Relaxed structures: GeSb4STe6

In GeSb4STe6, every Sb atom was replaced by Sc, As or In. Each began in the structure of GeSb4STe6, and the atoms and the lattice relaxed within its symmetry.

GeSb4STe6 (P-3m1), relaxed in rev-vdW-DF2 (VASP):
{"group": "P-3m1", "cell": {"a": 4.244, "c": 23.391}, "sites": [["Ge", "1a", 0, 0, 0], ["S", "1b", 0, 0, 0.5], ["Sb", "2d", "1/3", "2/3", 0.16], ["Sb", "2d", "1/3", "2/3", 0.4304], ["Te", "2c", 0, 0, 0.2346], ["Te", "2d", "1/3", "2/3", 0.6442], ["Te", "2d", "1/3", "2/3", 0.927]]}

GeSb4STe6 (P-3m1), relaxed in vdW-DF3-opt1 (Quantum ESPRESSO):
{"group": "P-3m1", "cell": {"a": 4.226, "c": 23.223}, "sites": [["Ge", "1a", 0, 0, 0], ["S", "1b", 0, 0, 0.5], ["Sb", "2d", "1/3", "2/3", 0.1601], ["Sb", "2d", "1/3", "2/3", 0.4301], ["Te", "2c", 0, 0, 0.2348], ["Te", "2d", "1/3", "2/3", 0.6445], ["Te", "2d", "1/3", "2/3", 0.9272]]}

GeSb4STe6 (P-3m1), relaxed in SCAN+rVV10 (VASP):
{"group": "P-3m1", "cell": {"a": 4.214, "c": 23.516}, "sites": [["Ge", "1a", 0, 0, 0], ["S", "1b", 0, 0, 0.5], ["Sb", "2d", "1/3", "2/3", 0.1572], ["Sb", "2d", "1/3", "2/3", 0.4303], ["Te", "2c", 0, 0, 0.2309], ["Te", "2d", "1/3", "2/3", 0.6434], ["Te", "2d", "1/3", "2/3", 0.9285]]}

GeSb4STe6 (P-3m1), relaxed in LDA (SIESTA):
{"group": "P-3m1", "cell": {"a": 4.213, "c": 22.79}, "sites": [["Ge", "1a", 0, 0, 0], ["S", "1b", 0, 0, 0.5], ["Sb", "2d", "1/3", "2/3", 0.1617], ["Sb", "2d", "1/3", "2/3", 0.4299], ["Te", "2c", 0, 0, 0.238], ["Te", "2d", "1/3", "2/3", 0.6462], ["Te", "2d", "1/3", "2/3", 0.9263]]}

GeSc4STe6 (P-3m1), relaxed in rev-vdW-DF2 (VASP) (doubtful: two programs disagree under rev-vdW-DF2):
{"group": "P-3m1", "cell": {"a": 4.04, "c": 23.318}, "sites": [["Ge", "1a", 0, 0, 0], ["S", "1b", 0, 0, 0.5], ["Sc", "2d", "1/3", "2/3", 0.1602], ["Sc", "2d", "1/3", "2/3", 0.4342], ["Te", "2c", 0, 0, 0.2283], ["Te", "2d", "1/3", "2/3", 0.6354], ["Te", "2d", "1/3", "2/3", 0.9227]]}

GeSc4STe6 (P-3m1), relaxed in LDA (SIESTA):
{"group": "P-3m1", "cell": {"a": 3.967, "c": 22.814}, "sites": [["Ge", "1a", 0, 0, 0], ["S", "1b", 0, 0, 0.5], ["Sc", "2d", "1/3", "2/3", 0.1624], ["Sc", "2d", "1/3", "2/3", 0.4352], ["Te", "2c", 0, 0, 0.2317], ["Te", "2d", "1/3", "2/3", 0.6362], ["Te", "2d", "1/3", "2/3", 0.9211]]}

GeAs4STe6 (P-3m1), relaxed in rev-vdW-DF2 (VASP):
{"group": "P-3m1", "cell": {"a": 4.045, "c": 22.641}, "sites": [["As", "2d", "1/3", "2/3", 0.1626], ["As", "2d", "1/3", "2/3", 0.4334], ["Ge", "1a", 0, 0, 0], ["S", "1b", 0, 0, 0.5], ["Te", "2c", 0, 0, 0.2336], ["Te", "2d", "1/3", "2/3", 0.6377], ["Te", "2d", "1/3", "2/3", 0.9209]]}

GeAs4STe6 (P-3m1), relaxed in LDA (SIESTA):
{"group": "P-3m1", "cell": {"a": 4.026, "c": 22.043}, "sites": [["As", "2d", "1/3", "2/3", 0.1649], ["As", "2d", "1/3", "2/3", 0.4333], ["Ge", "1a", 0, 0, 0], ["S", "1b", 0, 0, 0.5], ["Te", "2c", 0, 0, 0.2378], ["Te", "2d", "1/3", "2/3", 0.6395], ["Te", "2d", "1/3", "2/3", 0.9201]]}

GeIn4STe6 (P-3m1), unstable to distortion according to a learned potential, relaxed in vdW-DF3-opt1 (Quantum ESPRESSO):
{"group": "P-3m1", "cell": {"a": 4.209, "c": 22.512}, "sites": [["Ge", "1a", 0, 0, 0], ["In", "2d", "1/3", "2/3", 0.1639], ["In", "2d", "1/3", "2/3", 0.4262], ["S", "1b", 0, 0, 0.5], ["Te", "2c", 0, 0, 0.2317], ["Te", "2d", "1/3", "2/3", 0.6418], ["Te", "2d", "1/3", "2/3", 0.9253]]}

GeIn4STe6 (P-3m1), unstable to distortion according to a learned potential, relaxed in LDA (SIESTA):
{"group": "P-3m1", "cell": {"a": 4.182, "c": 22.003}, "sites": [["Ge", "1a", 0, 0, 0], ["In", "2d", "1/3", "2/3", 0.1656], ["In", "2d", "1/3", "2/3", 0.4262], ["S", "1b", 0, 0, 0.5], ["Te", "2c", 0, 0, 0.2348], ["Te", "2d", "1/3", "2/3", 0.6431], ["Te", "2d", "1/3", "2/3", 0.9234]]}

GeIn4STe6 (P-3m1), held on the lattice of GeSb4STe6, relaxed in r2SCAN+rVV10 (VASP):
{"group": "P-3m1", "cell": {"a": 4.218, "c": 23.781}, "sites": [["Ge", "1a", 0, 0, 0], ["In", "2d", "1/3", "2/3", 0.157], ["In", "2d", "1/3", "2/3", 0.4282], ["S", "1b", 0, 0, 0.5], ["Te", "2c", 0, 0, 0.2201], ["Te", "2d", "1/3", "2/3", 0.6346], ["Te", "2d", "1/3", "2/3", 0.929]]}

GeIn4STe6 (P-3m1), held on the lattice of GeSb4STe6, relaxed in rev-vdW-DF2 (VASP):
{"group": "P-3m1", "cell": {"a": 4.243, "c": 23.39}, "sites": [["Ge", "1a", 0, 0, 0], ["In", "2d", "1/3", "2/3", 0.1611], ["In", "2d", "1/3", "2/3", 0.4273], ["S", "1b", 0, 0, 0.5], ["Te", "2c", 0, 0, 0.2266], ["Te", "2d", "1/3", "2/3", 0.6383], ["Te", "2d", "1/3", "2/3", 0.927]]}

GeIn4STe6 (P-3m1), held on the lattice of GeSb4STe6, relaxed in LDA (SIESTA):
{"group": "P-3m1", "cell": {"a": 4.213, "c": 22.781}, "sites": [["Ge", "1a", 0, 0, 0], ["In", "2d", "1/3", "2/3", 0.1626], ["In", "2d", "1/3", "2/3", 0.427], ["S", "1b", 0, 0, 0.5], ["Te", "2c", 0, 0, 0.2288], ["Te", "2d", "1/3", "2/3", 0.6393], ["Te", "2d", "1/3", "2/3", 0.9256]]}
